Relaxed structures from a DFT study of a Ga dangling bond (backed by three N) near the interface of SiO2 on the polar faces of Al0.25Ga0.75N

They can include metastable forms and reference structures, such as a clean host or a free molecule. Learned potentials proposed many of the starting structures, and made any amorphous part.

A reaction's end (Al20FGa59H6N75O73Si33, net moment 1 μB), relaxed in HSE06:
267
Lattice="11.4786 0 0 -0.4415 11.4701 0 0.8757 -0.6175 24.9292" pbc="T T T"
N 2.28 8.832 0.438
N 8.474 7.176 0.484
N 4.601 11.053 0.584
N 9.379 4.15 0.675
N 6.221 4.883 0.736
N 3.276 5.707 0.705
N 0.141 6.436 0.695
N 5.404 7.923 0.677
N 1.011 3.382 0.843
N 10.733 9.555 0.835
N 7.759 10.311 0.838
N 1.856 0.403 0.866
N 10.348 1.128 0.929
N 7.2 1.894 0.866
N 4.111 2.684 0.951
Ga 8.007 5.401 1.245
Ga 10.274 7.704 1.226
Ga 4.073 9.288 1.209
Ga 6.769 0.075 1.348
Ga 3.72 0.837 1.311
Ga 11.132 4.689 1.329
Ga 1.901 7.022 1.256
Ga 7.196 8.503 1.304
Al 1.029 10.053 1.276
Ga 8.986 2.387 1.402
Ga 2.765 3.964 1.415
Al 4.998 6.163 1.365
Al 9.463 10.845 1.427
Al 0.569 1.645 1.458
Ga 5.885 3.161 1.496
N 8.007 5.438 3.23
N 1.947 7 3.236
N 10.247 7.708 3.198
N 7.132 8.472 3.247
N 4.081 9.214 3.205
N 1.074 9.969 3.189
N 6.746 0.076 3.294
N 3.7 0.841 3.279
N 0.601 1.632 3.317
N 8.945 2.395 3.341
N 2.781 3.986 3.345
N 11.142 4.678 3.271
N 4.981 6.206 3.261
N 9.417 10.781 3.297
N 5.881 3.195 3.404
Ga 10.754 9.486 3.85
Ga 1.923 0.312 3.867
Ga 10.295 1.11 3.914
Ga 4.093 2.644 3.937
Ga 1.005 3.428 3.936
Ga 9.365 4.199 3.914
Al 6.29 4.965 3.912
Al 3.236 5.736 3.893
Ga 0.137 6.469 3.859
Ga 8.487 7.21 3.882
Al 5.395 7.974 3.854
Al 2.357 8.744 3.865
Ga 7.633 10.261 3.904
Ga 4.545 11.006 3.909
Ga 7.181 1.862 3.958
N 1.906 0.318 5.812
N 10.284 1.094 5.845
N 6.288 4.958 5.805
N 3.204 5.738 5.787
N 0.153 6.435 5.824
N 8.491 7.23 5.832
N 5.383 8.007 5.761
N 2.374 8.721 5.782
N 10.74 9.491 5.795
N 7.157 1.825 5.889
N 4.08 2.634 5.873
N 0.967 3.431 5.864
N 9.41 4.2 5.858
N 7.592 10.292 5.857
N 4.565 10.991 5.871
Ga 0.581 1.607 6.442
Ga 8.949 2.381 6.436
Ga 2.753 3.951 6.45
Al 11.153 4.684 6.439
Al 1.898 6.963 6.393
Ga 10.273 7.718 6.445
Al 4.107 9.231 6.432
Ga 1.025 10.002 6.433
Ga 9.399 10.761 6.43
Al 6.734 0.07 6.463
Ga 3.667 0.826 6.462
Ga 5.861 3.172 6.476
Ga 8.042 5.447 6.497
Ga 4.971 6.232 6.498
Ga 7.14 8.489 6.478
N 11.151 4.65 8.32
N 1.897 6.936 8.272
N 4.142 9.201 8.338
N 6.728 0.087 8.356
N 3.631 0.863 8.423
N 0.605 1.555 8.381
N 8.942 2.364 8.354
N 5.827 3.205 8.429
N 2.784 3.908 8.383
N 7.99 5.42 8.446
N 10.24 7.734 8.392
N 7.1 8.461 8.441
N 1.024 10.049 8.395
N 9.401 10.744 8.369
N 5.013 6.227 8.486
Ga 10.27 1.082 8.946
Al 4.08 2.663 8.934
Ga 0.121 6.448 8.94
Ga 2.347 8.703 8.917
Al 1.898 0.33 8.98
Ga 7.173 1.89 9.002
Ga 1.007 3.368 8.997
Ga 9.377 4.15 8.982
Ga 10.731 9.498 9.039
Ga 7.618 10.259 8.98
Ga 4.531 11.002 8.981
Al 6.27 4.934 9.118
Ga 3.212 5.691 9.065
Ga 8.471 7.211 9.078
Al 5.388 7.984 9.136
N 4.054 2.675 10.787
N 0.139 6.449 10.842
N 2.332 8.653 10.822
N 1.909 0.332 10.927
N 10.26 1.093 10.857
N 7.231 1.891 10.945
N 0.968 3.275 10.936
N 9.385 4.089 10.895
N 7.652 10.272 10.899
N 3.156 5.706 11.018
N 8.466 7.203 11.028
N 4.501 10.99 10.968
N 6.266 4.905 11.075
N 5.322 8.06 11.124
N 10.764 9.527 11.072
Ga 3.705 0.915 11.317
Ga 11.172 4.645 11.421
Ga 1.127 9.98 11.449
Ga 6.746 0.1 11.489
Al 0.514 1.521 11.509
Al 8.99 2.354 11.519
Al 1.822 6.945 11.504
Ga 9.389 10.808 11.501
Ga 5.797 3.06 11.579
Ga 2.716 3.879 11.642
Ga 8.099 5.371 11.621
Al 3.907 9.296 11.643
Ga 10.292 7.665 11.694
Ga 7.18 8.527 11.675
Ga 4.919 6.199 11.783
O 11.71 0.97 13.14
O 5.226 2.126 13.101
F 1.628 7.184 13.146
O 2.848 9.67 13.118
O 9.338 2.218 13.225
H 2.732 3.721 13.167
O 11.29 4.951 13.209
O 6.903 -0.096 13.257
O 8.599 5.202 13.383
O 7.595 8.938 13.436
O 5.011 6.116 13.621
O 9.064 11.109 13.729
Si 10.307 1.137 13.919
Si 7.497 10.436 14.015
Si 10.005 5.074 14.099
H 10.151 7.397 14.479
Si 5.302 2.383 14.688
Si 3.097 9.349 14.719
O 6.436 3.552 14.884
Si 4.269 6.403 15.018
O 3.619 7.867 14.965
O 4.293 10.373 15.009
O 10.045 6.608 15.05
O 3.808 2.782 15.177
O 3.074 5.315 15.265
O 10.672 1.563 15.438
O 10.2 4.149 15.382
O 6.932 10.5 15.539
O 5.79 1.175 15.643
O 1.222 3.327 15.69
Si 2.769 3.83 15.824
O 1.851 9.551 15.758
Si 5.431 11.058 15.896
Si 11.153 3.007 16.027
O 7.851 5.575 15.953
Si 7.211 4.056 16.192
O 5.233 6.448 16.372
Si 8.937 6.697 16.356
O 8.694 8.291 16.508
O 10.929 9.684 16.666
O 8.267 2.99 16.783
Si 1.004 9.426 17.136
O 3.067 3.855 17.394
O 6.11 4.22 17.364
Si 9.495 9.434 17.388
O 5.044 10.665 17.407
O 10.75 3.037 17.605
O 9.585 6.218 17.741
O 8.604 10.756 17.68
Si 5.705 5.734 17.759
O 1.092 7.98 17.916
Si 9.201 2.954 18.117
O 1.483 10.577 18.192
O 7.054 6.305 18.532
Si 3.199 4.655 18.765
O 4.484 5.654 18.799
O 9.007 1.595 18.939
O 9.881 8.913 18.868
Si 5.449 -0.385 18.959
Si 8.524 0.067 19.034
O 1.901 5.598 18.951
Si 8.559 5.792 18.953
O 4.531 0.942 19.137
O 8.74 4.188 19.077
O 6.958 0.036 19.291
Si 1.447 7.114 19.269
Si 1.73 -0.342 19.718
O 3.409 3.468 19.825
O 4.516 9.784 19.813
O 2.124 1.209 19.929
O 2.682 7.865 19.978
Si 3.601 1.89 20.084
O 11.234 10.883 20.124
Si 10.012 9.847 20.201
O 9.025 6.514 20.301
O 11.669 6.911 20.296
O 8.714 10.779 20.319
Si 3.32 9.153 20.715
O 2.184 10.301 20.773
Si 10.288 7.144 21.096
O 10.154 8.737 21.341
O 4.322 1.91 21.522
O 5.773 -0.243 22.102
O 3.643 8.687 22.241
Si 5.226 1.166 22.609
O 10.141 6.48 22.594
O 5.357 4.214 23.208
O 1.57 7.302 23.227
O 6.148 8.635 23.158
O 11.472 4.273 23.281
O 2.755 4.702 23.327
O 6.415 1.947 23.385
O 10.192 1.919 23.371
O 8.772 4.105 23.37
O 7.403 6.264 23.385
O 1.531 0.87 23.504
O 4.671 6.617 23.534
O 8.734 8.336 23.544
Si 2.696 8.38 23.545
Ga 6.003 10.37 23.532
O 8.187 -0.564 23.574
O 10.318 10.354 23.633
O 4.107 0.65 23.74
Ga 7.01 3.721 23.723
Ga 1.191 5.564 23.674
Si 8.957 6.753 23.677
O 1.992 9.858 23.667
Si 10.197 3.461 23.79
Si 4.201 5.08 23.833
Si 6.146 7.233 23.832
Ga 11.264 0.595 23.883
Si 2.698 -0.063 24.039
Si 8.848 9.856 24.003
H 1.913 2.739 24.749
H 11.555 9.038 24.746
H 8.037 1.246 24.772
H 5.086 2.102 24.869

A reaction's end (Al20FGa59H5N75O73Si33), relaxed in HSE06:
266
Lattice="11.4786 0 0 -0.4415 11.4701 0 0.8757 -0.6175 24.9292" pbc="T T T"
N 8.48 7.171 0.492
N 2.288 8.831 0.455
N 4.607 11.055 0.601
N 9.386 4.149 0.696
N 3.28 5.707 0.726
N 0.147 6.436 0.715
N 5.408 7.922 0.696
N 6.225 4.882 0.754
N 1.866 0.405 0.879
N 10.355 1.126 0.944
N 7.206 1.895 0.883
N 1.018 3.382 0.859
N 10.74 9.553 0.853
N 7.766 10.311 0.859
N 4.118 2.683 0.964
Ga 10.278 7.703 1.237
Ga 4.08 9.29 1.222
Ga 3.729 0.837 1.325
Ga 11.139 4.689 1.346
Ga 8.012 5.401 1.256
Ga 1.907 7.024 1.271
Ga 7.204 8.5 1.313
Al 1.037 10.054 1.285
Ga 6.776 0.074 1.361
Ga 8.994 2.385 1.416
Ga 2.772 3.962 1.429
Al 5.004 6.163 1.38
Al 9.471 10.845 1.442
Al 0.576 1.644 1.468
Ga 5.891 3.162 1.511
N 8.015 5.439 3.248
N 10.254 7.708 3.216
N 4.091 9.216 3.223
N 1.083 9.971 3.203
N 6.756 0.076 3.311
N 3.709 0.844 3.296
N 0.61 1.632 3.33
N 11.151 4.677 3.291
N 4.988 6.207 3.279
N 1.954 7.001 3.257
N 7.142 8.471 3.263
N 9.427 10.781 3.316
N 8.955 2.393 3.358
N 5.889 3.195 3.422
N 2.79 3.985 3.361
Ga 1.933 0.314 3.88
Ga 10.306 1.111 3.93
Ga 1.016 3.425 3.949
Ga 9.371 4.198 3.925
Al 6.297 4.966 3.927
Al 3.245 5.735 3.906
Ga 0.145 6.47 3.873
Ga 8.495 7.21 3.897
Al 5.404 7.974 3.868
Al 2.367 8.748 3.878
Ga 10.765 9.487 3.863
Ga 7.642 10.261 3.916
Ga 4.554 11.008 3.923
Ga 7.189 1.862 3.973
Ga 4.1 2.645 3.954
N 1.918 0.321 5.826
N 6.295 4.96 5.823
N 3.215 5.738 5.802
N 0.162 6.436 5.848
N 5.393 8.007 5.78
N 2.386 8.726 5.799
N 10.754 9.492 5.815
N 10.299 1.094 5.865
N 7.168 1.825 5.907
N 4.087 2.638 5.894
N 0.979 3.426 5.879
N 9.416 4.197 5.871
N 8.503 7.23 5.855
N 7.604 10.293 5.875
N 4.577 10.995 5.888
Al 11.162 4.674 6.442
Al 1.914 6.967 6.4
Al 4.12 9.238 6.447
Ga 1.04 10.01 6.449
Ga 9.412 10.763 6.444
Al 6.745 0.071 6.481
Ga 3.676 0.828 6.482
Ga 0.597 1.604 6.469
Ga 8.96 2.378 6.453
Ga 5.87 3.171 6.491
Ga 2.76 3.955 6.472
Ga 8.051 5.443 6.507
Ga 4.976 6.232 6.517
Ga 10.284 7.725 6.46
Ga 7.148 8.492 6.489
N 11.159 4.633 8.321
N 1.917 6.943 8.28
N 6.746 0.087 8.375
N 3.645 0.868 8.44
N 0.626 1.549 8.413
N 8.955 2.359 8.371
N 5.836 3.205 8.445
N 2.787 3.92 8.41
N 10.256 7.744 8.428
N 4.159 9.212 8.353
N 1.044 10.061 8.415
N 9.421 10.743 8.388
N 7.998 5.417 8.462
N 5.016 6.228 8.514
N 7.108 8.462 8.459
Ga 0.148 6.423 8.89
Ga 2.364 8.715 8.931
Al 1.927 0.331 9.039
Ga 10.288 1.081 8.971
Ga 7.183 1.891 9.018
Al 4.085 2.667 8.951
Ga 1.014 3.363 9.028
Ga 9.39 4.143 8.999
Ga 10.768 9.528 9.048
Ga 7.637 10.263 9.001
Ga 4.543 11.017 9.004
Al 6.276 4.93 9.136
Ga 3.212 5.7 9.104
Ga 8.464 7.205 9.063
Al 5.393 7.989 9.149
N 4.053 2.7 10.795
N 0.148 6.423 10.795
N 2.371 8.661 10.822
N 10.28 1.072 10.876
N 9.392 4.074 10.908
N 7.681 10.266 10.917
N 1.946 0.327 10.986
N 7.236 1.894 10.962
N 0.963 3.273 10.97
N 8.501 7.205 11.048
N 4.523 11.011 10.988
N 6.273 4.911 11.09
N 3.126 5.736 11.079
N 5.341 8.062 11.14
N 10.809 9.514 11.153
Ga 10.323 7.668 11.347
Ga 3.745 0.95 11.424
Ga 6.771 0.1 11.508
Al 0.532 1.504 11.542
Al 9.001 2.338 11.537
Ga 11.16 4.626 11.48
Al 1.786 6.997 11.517
Ga 5.796 3.059 11.591
Al 3.933 9.32 11.628
Ga 1.214 9.97 11.622
Ga 9.406 10.804 11.574
Ga 2.71 3.883 11.669
Ga 8.11 5.347 11.662
Ga 7.188 8.534 11.694
Ga 4.922 6.2 11.805
F 1.189 7.584 12.994
O 5.139 2.046 13.07
O 2.748 9.786 13.087
O 11.709 0.937 13.165
O 9.319 2.148 13.23
H 2.721 3.701 13.19
O 11.29 5.157 13.195
O 6.925 -0.107 13.272
O 8.625 5.22 13.38
O 7.584 8.914 13.446
O 5.011 6.061 13.63
O 9.078 11.058 13.724
Si 10.302 1.103 13.945
Si 7.5 10.406 14.036
Si 10.028 5.249 14.164
Si 5.254 2.337 14.669
O 3.441 7.791 14.706
Si 3.032 9.332 14.679
O 6.411 3.488 14.812
O 4.343 10.21 14.946
Si 4.199 6.392 14.981
O 10.029 6.626 15.066
O 3.776 2.766 15.171
O 10.189 4.07 15.248
O 3.026 5.285 15.235
O 10.651 1.51 15.465
O 5.702 1.1 15.6
O 6.922 10.484 15.552
O 1.189 3.28 15.665
Si 2.721 3.804 15.815
O 1.87 9.558 15.787
O 7.775 5.618 15.919
Si 5.397 10.991 15.873
Si 11.106 2.995 15.996
Si 7.162 4.102 16.108
Si 8.959 6.717 16.264
O 5.108 6.556 16.351
O 8.65 8.308 16.521
O 8.195 3.035 16.743
O 10.929 9.687 16.662
Si 0.984 9.414 17.149
O 5.994 4.27 17.222
O 2.99 3.85 17.386
Si 9.483 9.426 17.365
O 4.956 10.622 17.374
O 10.68 3.072 17.568
O 8.621 10.775 17.648
Si 5.637 5.774 17.698
O 9.512 6.226 17.709
O 1.09 7.962 17.912
Si 9.128 2.992 18.075
O 1.466 10.556 18.218
O 6.968 6.309 18.506
Si 3.159 4.646 18.756
O 4.426 5.662 18.751
Si 5.418 -0.419 18.929
O 8.929 1.623 18.886
Si 8.488 5.816 18.902
O 9.879 8.936 18.859
Si 8.506 0.078 18.983
O 1.858 5.578 18.991
O 4.52 0.92 19.129
O 8.657 4.207 19.051
O 6.937 -0.018 19.218
Si 1.409 7.102 19.277
Si 1.717 -0.351 19.74
O 3.416 3.455 19.804
O 4.492 9.76 19.805
O 2.12 1.201 19.939
O 2.638 7.854 20.001
Si 3.6 1.878 20.074
Si 9.982 9.864 20.191
O 11.228 10.878 20.169
O 8.956 6.527 20.267
O 11.614 6.929 20.286
O 8.701 10.824 20.286
Si 3.3 9.139 20.718
O 2.182 10.303 20.797
Si 10.217 7.154 21.061
O 10.071 8.745 21.332
O 4.329 1.903 21.512
O 5.782 -0.245 22.109
O 3.64 8.677 22.245
Si 5.23 1.167 22.606
O 10.1 6.477 22.564
O 5.354 4.21 23.23
O 6.14 8.637 23.181
O 11.466 4.285 23.3
O 1.567 7.305 23.251
O 6.418 1.947 23.389
O 10.198 1.92 23.393
O 8.773 4.106 23.397
O 2.753 4.698 23.352
O 7.392 6.258 23.402
O 1.536 0.869 23.524
Ga 6.009 10.375 23.54
O 8.194 -0.565 23.596
O 4.667 6.616 23.556
O 8.723 8.33 23.575
Si 2.703 8.378 23.555
O 4.113 0.654 23.744
Ga 7.01 3.719 23.733
Ga 1.192 5.567 23.688
Si 8.949 6.745 23.677
O 2.003 9.857 23.687
O 10.325 10.346 23.654
Si 10.2 3.462 23.808
Si 6.143 7.233 23.849
Ga 11.268 0.59 23.893
Si 4.2 5.079 23.853
Si 2.708 -0.062 24.05
Si 8.852 9.851 24.021
H 8.043 1.247 24.789
H 1.919 2.742 24.765
H 11.561 9.037 24.763
H 5.095 2.099 24.881
